Relaxed crystal structures

ThRh2 (P63/mmc), relaxed in PBE:
{"group": "P6_3/mmc", "cell": {"a": 4.735, "c": 5.944}, "sites": [["Th", "2c", "1/3", "2/3", 0.25], ["Rh", "2a", 0, 0, 0], ["Rh", "2d", "1/3", "2/3", 0.75]]}

ThAs (Fm-3m), relaxed in PBE:
{"group": "Fm-3m", "cell": {"a": 6.01}, "sites": [["Th", "4a", 0, 0, 0], ["As", "4b", 0.5, 0.5, 0.5]]}

ThPt (Cmcm), relaxed in PBE:
{"group": "Cmcm", "cell": {"a": 3.941, "b": 11.269, "c": 4.475}, "sites": [["Th", "4c", 0, 0.1364, 0.25], ["Pt", "4c", 0, 0.4037, 0.25]]}

SrTh2Pt3 (Cmcm), relaxed in PBE:
{"group": "Cmcm", "cell": {"a": 3.986, "b": 34.091, "c": 4.528}, "sites": [["Th", "4c", 0, 0.0445, 0.25], ["Th", "4c", 0, 0.3791, 0.25], ["Sr", "4c", 0, 0.7127, 0.25], ["Pt", "4c", 0, 0.1285, 0.25], ["Pt", "4c", 0, 0.4685, 0.25], ["Pt", "4c", 0, 0.815, 0.25]]}

BaTh2Pt3 (Cmcm), relaxed in PBE:
{"group": "Cmcm", "cell": {"a": 4.015, "b": 35.571, "c": 4.528}, "sites": [["Th", "4c", 0, 0.0425, 0.25], ["Th", "4c", 0, 0.3844, 0.25], ["Ba", "4c", 0, 0.708, 0.25], ["Pt", "4c", 0, 0.1225, 0.25], ["Pt", "4c", 0, 0.4699, 0.25], ["Pt", "4c", 0, 0.8236, 0.25]]}

ThB4 (P4/mbm), relaxed in PBE:
{"group": "P4/mbm", "cell": {"a": 7.253, "c": 4.117}, "sites": [["Th", "4g", 0.3143, 0.8143, 0], ["B", "4e", 0, 0, 0.2012], ["B", "4h", 0.0896, 0.5896, 0.5], ["B", "8j", 0.1751, 0.0392, 0.5]]}

BaTh2IrPt2 (Cmcm), relaxed in PBE:
{"group": "Cmcm", "cell": {"a": 4.017, "b": 34.467, "c": 4.573}, "sites": [["Th", "4c", 0, 0.0435, 0.25], ["Th", "4c", 0, 0.3811, 0.25], ["Ba", "4c", 0, 0.7103, 0.25], ["Pt", "4c", 0, 0.1257, 0.25], ["Pt", "4c", 0, 0.4701, 0.25], ["Ir", "4c", 0, 0.8233, 0.25]]}

BaTh2RhIr2 (Cmcm), relaxed in PBE:
{"group": "Cmcm", "cell": {"a": 4.02, "b": 35.72, "c": 4.292}, "sites": [["Th", "4c", 0, 0.0431, 0.25], ["Th", "4c", 0, 0.3874, 0.25], ["Ba", "4c", 0, 0.7056, 0.25], ["Ir", "4c", 0, 0.1229, 0.25], ["Ir", "4c", 0, 0.4708, 0.25], ["Rh", "4c", 0, 0.8265, 0.25]]}

BaTh4Ir5 (Cmcm), relaxed in PBE:
{"group": "Cmcm", "cell": {"a": 3.997, "b": 57.425, "c": 4.299}, "sites": [["Th", "4c", 0, 0.0265, 0.25], ["Th", "4c", 0, 0.4299, 0.25], ["Th", "4c", 0, 0.6235, 0.25], ["Th", "4c", 0, 0.8333, 0.25], ["Ba", "4c", 0, 0.2245, 0.25], ["Ir", "4c", 0, 0.0775, 0.25], ["Ir", "4c", 0, 0.2956, 0.25], ["Ir", "4c", 0, 0.4813, 0.25], ["Ir", "4c", 0, 0.6731, 0.25], ["Ir", "4c", 0, 0.8857, 0.25]]}
